Relaxed structures from a DFT study of an In dangling bond (backed by two P and one O) near the interface of Al2O3 on In-terminated InP(001)

They can include metastable forms and reference structures, such as a clean host or a free molecule. Learned potentials proposed many of the starting structures, and made any amorphous part.

A reaction's end (Al58H3In56O98P48, net moment 1 μB), relaxed in r2SCAN:
263
Lattice="11.8136 0 0 0 11.8136 0 0.3338 0.4991 31.6408" pbc="T T T"
In 0.516 0.127 0.066
In 8.992 3.042 0.135
O 7.9 10.843 0.1
In 2.767 3.3 0.211
In 11.507 6.29 0.157
In 6.072 0.034 0.416
In 8.933 9.226 0.903
In 2.947 9.077 0.998
P 4.526 4.75 1.535
P 7.419 1.772 1.691
P 10.293 4.638 1.685
P 1.554 1.71 1.814
P 1.363 7.399 1.835
P 7.322 7.482 1.757
P 10.655 10.776 1.853
P 4.561 10.634 2.032
In 5.905 3.274 3.132
In 8.975 0.304 3.193
In 11.832 3.195 3.177
In 3.074 6.066 3.209
In 8.857 6.088 3.242
In 0.057 9.104 3.306
In 2.985 0.328 3.38
In 5.988 8.986 3.361
P 4.553 1.778 4.735
P 10.379 1.772 4.74
P 1.556 4.616 4.679
P 7.391 4.637 4.73
P 10.372 7.576 4.705
P 7.516 10.567 4.676
P 4.432 7.578 4.774
P 1.563 10.555 4.785
In 6.015 0.224 6.163
In 11.855 0.247 6.186
In 3.018 3.185 6.212
In 8.895 3.202 6.221
In 0.087 6.121 6.158
In 5.956 6.124 6.223
In 8.941 9.085 6.194
In 3.018 9.096 6.266
P 1.54 1.701 7.676
P 7.452 1.695 7.692
P 4.484 4.654 7.699
P 10.411 4.67 7.666
P 1.527 7.598 7.687
P 7.444 7.624 7.672
P 4.528 10.585 7.678
P 10.403 10.566 7.674
In 8.94 6.153 9.14
In 3.025 0.232 9.153
In 8.936 0.223 9.163
In 5.973 3.18 9.16
In 11.876 3.182 9.15
In 3.013 6.133 9.162
In 5.978 9.095 9.165
In 11.866 9.085 9.153
P 4.495 1.713 10.636
P 10.417 1.696 10.64
P 1.523 4.676 10.633
P 7.465 4.673 10.615
P 4.512 7.589 10.632
P 10.412 7.603 10.646
P 1.525 10.572 10.62
P 7.46 10.562 10.642
In 11.876 0.215 12.146
In 6.006 0.261 12.103
In 3.01 3.206 12.086
In 8.951 3.209 12.088
In 6.008 6.135 12.131
In 2.983 9.052 12.052
In 8.927 9.071 12.112
In 11.875 6.129 12.151
P 4.485 10.53 13.459
P 1.52 1.772 13.574
P 7.483 1.764 13.571
P 4.51 4.644 13.581
P 10.413 4.635 13.635
P 1.533 7.631 13.617
P 7.514 7.573 13.632
P 10.369 10.541 13.61
In 3.053 0.238 14.886
In 3.024 6.112 15.033
In 6.008 9.155 14.952
In 8.936 0.286 15.067
In 5.981 3.181 15.091
In 11.782 9.019 15.117
In 11.854 3.17 15.169
In 8.974 6.076 15.175
P 4.652 1.456 16.436
P 4.618 7.582 16.433
P 1.436 10.731 16.352
P 7.294 10.748 16.453
P 1.59 4.679 16.571
P 10.442 1.619 16.663
P 7.475 4.579 16.669
P 10.516 7.441 16.744
In 2.984 9.119 17.447
In 8.828 9.105 17.54
In 3.043 2.899 17.641
In 6.319 6.422 17.95
In 0.35 0.384 18.185
In 8.862 2.927 18.261
O 1.497 7.948 18.347
In 6.009 0.301 18.444
In 0.541 6.135 18.449
O 7.29 8.099 18.592
O 1.495 2.01 18.774
O 7.74 1.306 19.146
O 4.414 3.296 19.146
O 2.632 10.151 19.302
O 8.595 10.22 19.36
O 3.283 5.95 19.667
Al 1.281 8.98 19.74
O 4.278 0.657 19.753
H 8.949 6.326 19.782
O 5.586 10.213 19.795
O 0.625 4.568 19.902
Al 7.106 9.28 19.91
Al 4.534 4.806 19.985
H 8.997 5.62 20.018
O 5.995 5.826 19.951
O 11.382 9.322 19.972
O 11.514 11.767 20.108
Al 1.076 2.893 20.228
Al 10.068 10.642 20.321
Al 3.935 10.823 20.32
O 11.737 6.945 20.635
Al 4.338 2.209 20.732
Al 7.911 1.379 20.948
O 11.358 2.448 20.992
O 6.208 2.154 21.114
Al 3.023 6.782 21.145
O 2.243 8.32 21.09
O 2.549 2.914 21.216
O 9.485 0.43 21.337
Al 0.393 5.475 21.394
O 7.114 8.218 21.377
Al 6.144 6.701 21.526
Al 10.934 8.323 21.494
O 8.493 3.05 21.65
O 4.705 3.996 21.573
O 9.535 9.532 21.609
Al 11.329 0.78 21.801
O 3.15 10.627 21.989
Al 10.212 3.234 22.131
Al 6.634 3.658 22.105
O 2.055 5.619 22.137
O 4.482 6.879 22.131
O 7.25 11.925 22.136
O 4.225 1.162 22.339
O 10.864 4.869 22.389
O 1.199 0.884 22.543
O 6.865 5.421 22.536
Al 3.015 4.046 22.586
O 9.824 7.369 22.624
Al 2.124 9.236 22.622
Al 8.429 8.551 22.672
O 0.305 9.05 22.667
Al 5.901 1.049 22.804
Al 8.903 11.497 23.01
Al 2.813 12.111 22.994
O 10.798 11.452 23.221
O 10.924 2.275 23.44
O 6.449 2.659 23.558
Al 10.187 6.002 23.644
O 1.559 3.696 23.76
O 2.838 8.077 23.784
O 4.099 4.713 23.868
O 8.494 9.963 23.857
Al 0.986 2.011 23.956
Al 3.767 6.532 23.972
O 7.565 7.683 24.013
Al 11.73 10.205 23.977
O 8.756 1.102 24.146
Al 7.158 5.998 24.238
O 1.746 10.314 24.236
O 8.869 5.168 24.434
O 2.739 1.201 24.542
O 6.08 0.418 24.578
O 11.665 6.333 24.587
Al 7.255 1.725 24.798
O 5.271 6.824 24.845
Al 1.127 5.075 24.865
Al 10.227 1.615 25.093
Al 8.129 8.934 25.285
Al 2.358 8.951 25.251
O 12.014 1.401 25.41
Al 4.984 4.51 25.381
O 6.72 4.737 25.41
O 2.563 5.927 25.381
O 10.951 9.54 25.406
O 6.319 9.547 25.572
O 9.401 7.566 25.749
Al 8.453 4.112 25.892
Al 11.32 7.741 25.869
O 10.151 3.298 25.972
Al 5.37 8.144 26.042
Al 6.038 11.221 26.046
Al 3.649 1.359 26.058
O 4.571 2.924 26.124
O 7.76 2.482 26.247
O 0.997 4.25 26.448
O 1.202 8.291 26.38
O 3.691 8.722 26.361
O 9.683 0.445 26.479
O 4.524 11.776 26.738
O 8.549 9.703 26.891
Al 10.226 10.499 26.879
Al 0.717 0.948 26.992
O 4.464 5.291 26.999
Al 2.583 5.056 27.139
Al 11.367 3.564 27.237
O 11.059 6.508 27.192
Al 9.294 6.623 27.234
O 6.529 7.433 27.234
O 12.03 11.146 27.231
O 2.356 1.41 27.306
O 8.608 5.028 27.433
O 6.898 12.063 27.395
Al 8.384 1.268 27.586
Al 2.565 8.055 27.746
Al 4.785 3.61 27.888
O 11.506 1.968 28.04
O 1.895 6.394 28.105
Al 7.628 8.841 28.249
Al 5.526 6.3 28.254
O 3.044 3.762 28.366
O 10.78 9.405 28.412
O 4.125 7.512 28.537
Al 5.358 12.125 28.526
O 4.862 2.037 28.615
O 6.129 4.6 28.638
Al 12.054 6.108 28.553
O 6.054 9.667 28.61
O 8.814 7.456 28.655
O 8.538 2.657 28.758
O 11.642 4.405 28.817
Al 0.384 10.339 28.766
Al 3.044 1.889 28.935
Al 7.859 4.236 28.904
O 1.974 9.494 28.852
O 9.197 12.103 29.025
O 3.661 11.916 29.333
Al 10.645 1.198 29.416
Al 5.147 8.531 29.56
Al 9.987 8.382 29.672
O 11.446 7.09 29.8
O 8.447 9.524 29.76
O 6.107 7.075 29.914
O 11.782 11.687 29.893
Al 2.998 10.474 29.968
Al 8.031 11.194 29.989
O 6.429 12.003 30.009
O 1.726 2.132 30.143
Al 0.557 3.476 30.17
O 8.116 4.825 30.604
O 10.903 2.462 30.722
O 4.152 9.347 30.709
H 4.288 2.984 30.86
O 1.277 4.726 31.183
O 10.371 8.44 31.422
O 2.102 10.816 31.433
In 6.796 6.208 31.635

A reaction's end (Al58H3In56O98P48, net moment 1 μB), relaxed in r2SCAN:
263
Lattice="11.8136 0 0 0 11.8136 0 0.3338 0.4991 31.6408" pbc="T T T"
In 6.477 5.703 0.001
In 0.527 0.122 0.074
In 9.001 3.031 0.138
O 7.895 10.839 0.114
In 2.777 3.29 0.216
In 11.52 6.279 0.17
In 6.066 0.036 0.416
In 8.933 9.218 0.901
In 2.952 9.072 1.006
P 4.523 4.758 1.525
P 7.412 1.776 1.686
P 10.288 4.636 1.686
P 1.547 1.714 1.816
P 1.361 7.403 1.84
P 7.315 7.484 1.754
P 10.65 10.779 1.844
P 4.554 10.642 2.034
In 5.896 3.282 3.119
In 8.967 0.307 3.179
In 11.822 3.196 3.174
In 3.07 6.067 3.203
In 8.847 6.091 3.235
In 0.049 9.112 3.298
In 2.972 0.331 3.375
In 5.98 8.989 3.353
P 4.535 1.793 4.716
P 10.36 1.779 4.73
P 1.542 4.624 4.667
P 7.373 4.648 4.719
P 10.356 7.587 4.688
P 7.503 10.576 4.659
P 4.417 7.588 4.764
P 1.545 10.566 4.778
In 5.993 0.237 6.13
In 0.068 6.133 6.133
In 11.833 0.258 6.175
In 3 3.196 6.195
In 8.875 3.212 6.205
In 5.939 6.136 6.211
In 8.924 9.094 6.175
In 3 9.106 6.251
P 10.385 4.693 7.639
P 4.505 10.611 7.649
P 1.516 1.72 7.656
P 7.414 1.71 7.66
P 4.457 4.67 7.68
P 1.497 7.613 7.661
P 7.422 7.644 7.653
P 10.372 10.581 7.656
In 2.999 0.249 9.126
In 8.884 0.234 9.126
In 5.945 3.195 9.134
In 11.848 3.207 9.118
In 2.979 6.149 9.131
In 8.917 6.174 9.116
In 5.955 9.128 9.131
In 11.838 9.099 9.127
P 4.46 1.735 10.613
P 10.355 1.729 10.575
P 1.484 4.705 10.607
P 7.432 4.695 10.579
P 4.47 7.632 10.576
P 10.379 7.629 10.626
P 1.494 10.592 10.585
P 7.425 10.582 10.631
In 2.946 9.07 12.019
In 11.794 0.233 12.058
In 5.962 0.285 12.084
In 2.969 3.228 12.052
In 8.922 3.239 12.051
In 5.971 6.188 12.057
In 11.84 6.159 12.131
In 8.895 9.091 12.101
P 4.441 10.544 13.437
P 1.397 1.812 13.476
P 7.462 1.786 13.534
P 4.451 4.733 13.502
P 10.369 4.669 13.61
P 7.474 7.58 13.596
P 1.494 7.665 13.6
P 10.346 10.57 13.582
In 2.849 12.009 14.737
In 6.001 3.329 14.941
In 5.989 9.174 14.927
In 8.913 0.305 15.045
In 2.977 6.15 15.029
In 11.817 3.212 15.142
In 11.74 9.043 15.108
In 8.931 6.101 15.16
P 4.313 1.775 16.05
P 4.608 7.593 16.418
P 1.401 10.729 16.375
P 7.243 10.801 16.411
P 10.408 1.665 16.635
P 7.434 4.581 16.647
P 1.488 4.768 16.57
P 10.447 7.488 16.741
H 5.09 0.988 16.971
In 2.963 9.101 17.452
In 8.753 9.165 17.515
In 2.957 3.057 17.69
In 6.301 6.438 17.964
In 0.308 0.437 18.173
In 8.909 3.026 18.2
O 1.476 7.929 18.364
In 0.367 6.183 18.467
O 7.273 8.115 18.607
In 6.225 12.076 18.725
O 1.484 2.033 18.784
O 4.429 3.269 19.131
O 7.981 1.438 19.236
H 9.685 4.209 19.209
O 2.665 10.113 19.315
O 8.574 10.25 19.379
O 3.398 5.951 19.657
O 4.266 0.636 19.797
Al 1.299 8.974 19.754
O 0.692 4.587 19.909
Al 4.607 4.772 19.988
O 6.084 5.775 19.967
Al 7.132 9.245 19.973
O 11.407 9.335 20.012
O 5.617 10.173 19.955
O 11.51 11.787 20.095
Al 1.09 2.905 20.253
Al 10.077 10.651 20.337
Al 3.948 10.8 20.351
O 11.681 6.923 20.625
Al 4.35 2.181 20.749
Al 8.009 1.427 21.026
O 11.383 2.455 21.024
O 6.25 2.133 21.118
Al 3.074 6.766 21.129
O 2.239 8.281 21.103
O 2.574 2.902 21.227
O 9.538 0.423 21.397
Al 0.42 5.481 21.397
O 7.163 8.165 21.409
Al 6.182 6.665 21.543
Al 10.937 8.323 21.51
O 4.74 3.967 21.577
O 9.534 9.525 21.614
O 8.527 3.061 21.749
Al 11.358 0.78 21.828
O 3.147 10.605 22.008
Al 6.662 3.64 22.135
O 2.091 5.615 22.125
O 4.519 6.868 22.136
Al 10.253 3.249 22.173
O 7.303 11.93 22.156
O 4.254 1.141 22.366
O 10.914 4.876 22.424
O 1.226 0.878 22.559
Al 3.038 4.038 22.591
O 6.887 5.399 22.57
Al 2.135 9.208 22.635
O 9.849 7.367 22.656
Al 8.452 8.535 22.705
O 0.317 9.026 22.691
Al 5.932 1.026 22.819
Al 8.941 11.483 23.047
Al 2.834 12.094 23.011
O 10.836 11.439 23.259
O 10.958 2.268 23.468
O 6.46 2.636 23.579
Al 10.217 6.002 23.674
O 1.588 3.69 23.77
O 2.863 8.06 23.796
O 4.127 4.704 23.867
O 8.526 9.948 23.885
Al 1.017 2.002 23.978
Al 3.796 6.52 23.973
O 7.588 7.671 24.046
Al 11.757 10.184 24.007
O 8.785 1.091 24.176
Al 7.185 5.985 24.263
O 1.767 10.291 24.257
O 8.898 5.162 24.458
O 6.112 0.395 24.591
O 2.758 1.188 24.559
O 11.696 6.33 24.615
Al 7.277 1.71 24.817
Al 1.154 5.065 24.881
O 5.293 6.805 24.86
Al 10.257 1.605 25.117
Al 2.385 8.932 25.265
Al 8.154 8.92 25.313
O 12.043 1.4 25.435
Al 5.003 4.509 25.39
O 6.743 4.722 25.428
O 2.594 5.911 25.392
O 10.974 9.526 25.435
O 6.343 9.534 25.59
O 9.427 7.555 25.771
Al 8.475 4.1 25.91
Al 11.346 7.731 25.895
O 10.172 3.288 25.992
Al 3.669 1.353 26.073
O 4.586 2.922 26.134
Al 5.395 8.129 26.053
Al 6.06 11.207 26.061
O 7.779 2.471 26.266
O 1.23 8.278 26.399
O 3.719 8.707 26.375
O 9.709 0.435 26.504
O 1.022 4.241 26.463
O 4.545 11.769 26.75
O 8.571 9.693 26.915
Al 10.249 10.489 26.901
Al 0.741 0.939 27.015
O 4.487 5.285 27.014
Al 2.607 5.048 27.153
O 11.082 6.498 27.214
O 6.553 7.422 27.248
O 12.055 11.136 27.248
O 2.379 1.406 27.323
Al 11.391 3.556 27.252
Al 9.317 6.612 27.255
O 6.919 12.052 27.408
O 8.629 5.018 27.45
Al 8.403 1.259 27.603
Al 2.588 8.046 27.762
Al 4.807 3.606 27.898
O 11.528 1.962 28.059
O 1.919 6.384 28.12
Al 5.547 6.293 28.269
Al 7.649 8.829 28.27
O 3.068 3.759 28.384
O 10.802 9.398 28.432
Al 5.374 12.122 28.533
O 4.884 2.033 28.623
Al 12.08 6.099 28.573
O 4.146 7.504 28.555
O 6.078 9.659 28.626
O 6.148 4.593 28.653
O 8.836 7.446 28.674
O 8.558 2.648 28.778
O 11.659 4.398 28.831
Al 0.407 10.331 28.783
Al 7.877 4.228 28.917
O 1.998 9.486 28.865
Al 3.066 1.887 28.951
O 9.21 12.094 29.044
O 3.681 11.913 29.345
Al 10.658 1.191 29.43
Al 5.167 8.525 29.574
Al 10.009 8.373 29.689
O 11.474 7.09 29.814
O 8.467 9.516 29.782
O 6.131 7.072 29.923
O 11.797 11.681 29.904
Al 3.019 10.471 29.978
Al 8.039 11.185 30.002
O 6.441 11.998 30.014
O 1.744 2.128 30.155
Al 0.57 3.467 30.183
O 8.131 4.823 30.613
O 10.918 2.453 30.736
O 4.172 9.344 30.722
H 4.303 2.949 30.888
O 1.289 4.722 31.192
O 10.381 8.423 31.441
O 2.113 10.812 31.437

A reaction's end (Al58H3In56O98P48, net moment 1 μB), relaxed in r2SCAN:
263
Lattice="11.8136 0 0 0 11.8136 0 0.3338 0.4991 31.6408" pbc="T T T"
In 6.463 5.707 0.005
In 0.507 0.126 0.078
In 8.99 3.047 0.148
O 7.901 10.854 0.113
In 2.762 3.305 0.219
In 11.513 6.289 0.165
In 6.069 0.04 0.428
In 8.931 9.229 0.908
In 2.941 9.079 1.01
P 4.521 4.755 1.531
P 7.413 1.78 1.693
P 10.291 4.643 1.686
P 1.548 1.714 1.814
P 1.36 7.399 1.837
P 7.317 7.487 1.752
P 10.65 10.783 1.852
P 4.556 10.638 2.031
In 5.897 3.281 3.126
In 8.97 0.312 3.188
In 11.828 3.199 3.174
In 3.073 6.068 3.205
In 8.852 6.094 3.234
In 0.054 9.11 3.296
In 2.981 0.333 3.374
In 5.984 8.989 3.356
P 4.551 1.782 4.721
P 10.373 1.778 4.729
P 1.556 4.618 4.667
P 7.387 4.643 4.715
P 10.368 7.583 4.686
P 7.513 10.571 4.66
P 4.428 7.582 4.763
P 1.56 10.558 4.769
In 6.013 0.23 6.142
In 0.085 6.131 6.13
In 11.853 0.252 6.165
In 3.016 3.186 6.195
In 8.889 3.209 6.205
In 5.954 6.127 6.206
In 3.012 9.1 6.25
In 8.939 9.09 6.173
P 10.411 4.684 7.631
P 7.445 7.628 7.643
P 4.523 10.594 7.649
P 10.402 10.57 7.646
P 1.539 1.703 7.65
P 7.445 1.7 7.668
P 4.483 4.653 7.674
P 1.517 7.603 7.663
In 3.025 0.237 9.127
In 8.934 0.225 9.128
In 5.967 3.18 9.139
In 11.876 3.196 9.106
In 3.004 6.13 9.122
In 8.945 6.163 9.106
In 5.979 9.105 9.123
In 11.859 9.092 9.129
P 4.487 1.714 10.615
P 10.413 1.717 10.585
P 1.521 4.675 10.599
P 7.478 4.674 10.572
P 4.508 7.591 10.571
P 10.401 7.615 10.624
P 1.525 10.575 10.59
P 7.456 10.567 10.6
In 2.997 9.049 12.002
In 6.01 0.261 12.07
In 11.878 0.253 12.08
In 2.993 3.203 12.061
In 8.951 3.206 12.054
In 6.012 6.145 12.052
In 11.871 6.13 12.108
In 8.906 9.081 12.081
P 4.499 10.514 13.416
P 7.478 1.77 13.541
P 4.545 4.64 13.506
P 10.334 10.617 13.53
P 1.514 1.764 13.564
P 10.426 4.623 13.605
P 1.557 7.616 13.569
P 7.461 7.593 13.595
In 3.059 12.014 14.846
In 11.874 9.179 14.931
In 8.854 5.994 15.049
In 3.12 6.135 14.959
In 5.964 9.154 14.977
In 8.918 0.313 15.069
In 5.956 3.169 15.053
In 11.769 3.077 15.164
P 4.718 1.367 16.396
P 1.778 4.497 16.404
P 10.308 7.708 16.374
P 1.434 10.762 16.356
P 7.239 10.796 16.448
P 4.572 7.6 16.503
P 7.436 4.555 16.648
P 10.412 1.572 16.731
H 11.062 7.069 17.38
In 2.872 9.115 17.512
In 8.777 9.25 17.605
In 3.088 2.674 17.653
In 6.354 6.448 17.951
In 8.836 2.945 18.182
In 0.34 12.101 18.324
O 1.406 7.798 18.353
In 6.017 0.298 18.495
In 1.548 5.768 18.48
O 7.31 8.122 18.635
O 1.467 2.001 18.819
O 7.737 1.378 19.175
O 4.377 3.286 19.174
H 9.535 4.024 19.339
O 2.456 10.09 19.341
O 8.506 10.288 19.452
O 3.307 5.953 19.718
O 4.211 0.643 19.759
Al 1.08 8.698 19.838
O 5.494 10.184 19.805
O 11.21 9.284 19.94
O 0.709 4.593 19.981
Al 4.591 4.776 20.014
O 6 5.847 19.971
Al 7.038 9.296 19.953
Al 1.079 2.88 20.291
Al 3.815 10.79 20.297
O 11.535 11.718 20.275
Al 10.021 10.683 20.381
Al 4.316 2.185 20.773
O 11.906 7.122 20.809
Al 7.9 1.403 20.983
O 11.349 2.466 21.018
O 6.185 2.156 21.143
O 2.318 8.329 21.111
Al 3.066 6.799 21.249
O 2.558 2.901 21.266
O 9.467 0.477 21.383
Al 0.405 5.554 21.427
O 7.099 8.239 21.417
O 4.704 4.011 21.605
Al 6.172 6.701 21.561
Al 10.875 8.394 21.571
O 8.461 3.059 21.723
O 9.501 9.63 21.72
Al 11.305 0.814 21.883
O 3.117 10.653 22.004
Al 10.195 3.271 22.135
Al 6.648 3.651 22.151
O 2.088 5.621 22.174
O 4.524 6.873 22.18
O 7.23 11.923 22.152
O 4.213 1.162 22.372
O 10.85 4.92 22.37
O 1.185 0.907 22.598
Al 3.02 4.043 22.628
O 6.877 5.421 22.568
O 9.782 7.405 22.641
Al 2.121 9.262 22.63
Al 8.384 8.595 22.729
O 0.3 9.153 22.66
Al 5.886 1.039 22.837
Al 8.88 11.499 23.042
Al 2.796 12.12 23.029
O 10.768 11.507 23.319
O 10.911 2.307 23.452
O 6.41 2.658 23.598
Al 10.171 6.029 23.652
O 1.55 3.719 23.788
O 2.822 8.08 23.795
O 4.096 4.712 23.912
O 8.448 9.989 23.927
Al 0.986 2.037 23.996
Al 3.756 6.532 24.038
Al 11.737 10.258 24.021
O 7.546 7.694 24.052
O 8.725 1.122 24.166
Al 7.15 6.007 24.273
O 1.756 10.334 24.271
O 8.869 5.186 24.456
O 6.064 0.413 24.606
O 2.735 1.222 24.574
O 11.655 6.356 24.59
Al 7.23 1.73 24.835
Al 1.111 5.095 24.893
O 5.266 6.833 24.885
Al 10.214 1.608 25.093
Al 8.107 8.939 25.336
Al 2.351 8.958 25.268
O 12.003 1.418 25.434
Al 4.994 4.482 25.408
O 6.724 4.737 25.433
O 2.548 5.943 25.409
O 10.947 9.548 25.422
O 6.304 9.546 25.615
O 9.392 7.578 25.775
Al 8.456 4.112 25.909
Al 11.31 7.756 25.89
O 10.142 3.298 25.983
Al 3.644 1.353 26.09
Al 5.36 8.146 26.086
Al 6.028 11.22 26.074
O 4.581 2.907 26.155
O 7.747 2.491 26.278
O 1.194 8.295 26.396
O 3.68 8.726 26.379
O 9.673 0.445 26.488
O 0.987 4.259 26.468
O 4.513 11.769 26.768
O 8.54 9.707 26.931
Al 10.216 10.505 26.9
Al 0.707 0.954 27.014
O 4.461 5.279 27.014
Al 2.579 5.055 27.163
O 11.056 6.508 27.201
O 12.022 11.15 27.243
O 2.347 1.41 27.331
Al 11.354 3.564 27.251
Al 9.291 6.625 27.255
O 6.537 7.426 27.256
O 6.889 12.068 27.413
O 8.61 5.028 27.451
Al 8.38 1.268 27.602
Al 2.555 8.056 27.761
Al 4.782 3.605 27.915
O 11.495 1.971 28.057
O 1.89 6.395 28.123
Al 5.529 6.292 28.271
Al 7.626 8.834 28.284
O 3.039 3.761 28.385
O 10.777 9.405 28.425
O 4.126 7.508 28.537
Al 5.35 12.124 28.55
O 4.855 2.035 28.643
Al 12.048 6.106 28.566
O 6.052 9.66 28.632
O 6.131 4.593 28.652
O 8.816 7.453 28.68
O 8.551 2.653 28.779
O 11.63 4.406 28.831
Al 0.377 10.344 28.779
Al 7.863 4.231 28.919
O 1.967 9.495 28.862
Al 3.036 1.886 28.962
O 9.192 12.095 29.032
Al 10.631 1.204 29.433
O 3.655 11.914 29.356
Al 5.139 8.524 29.574
Al 9.992 8.382 29.692
O 11.443 7.092 29.809
O 8.446 9.52 29.79
O 6.099 7.069 29.926
O 11.773 11.692 29.902
Al 2.989 10.47 29.983
Al 8.028 11.192 30.006
O 6.426 11.999 30.023
O 1.714 2.132 30.157
Al 0.548 3.477 30.184
O 8.117 4.827 30.613
O 10.897 2.464 30.738
O 4.138 9.337 30.718
H 4.275 2.982 30.865
O 1.274 4.732 31.186
O 10.383 8.447 31.437
O 2.089 10.812 31.444
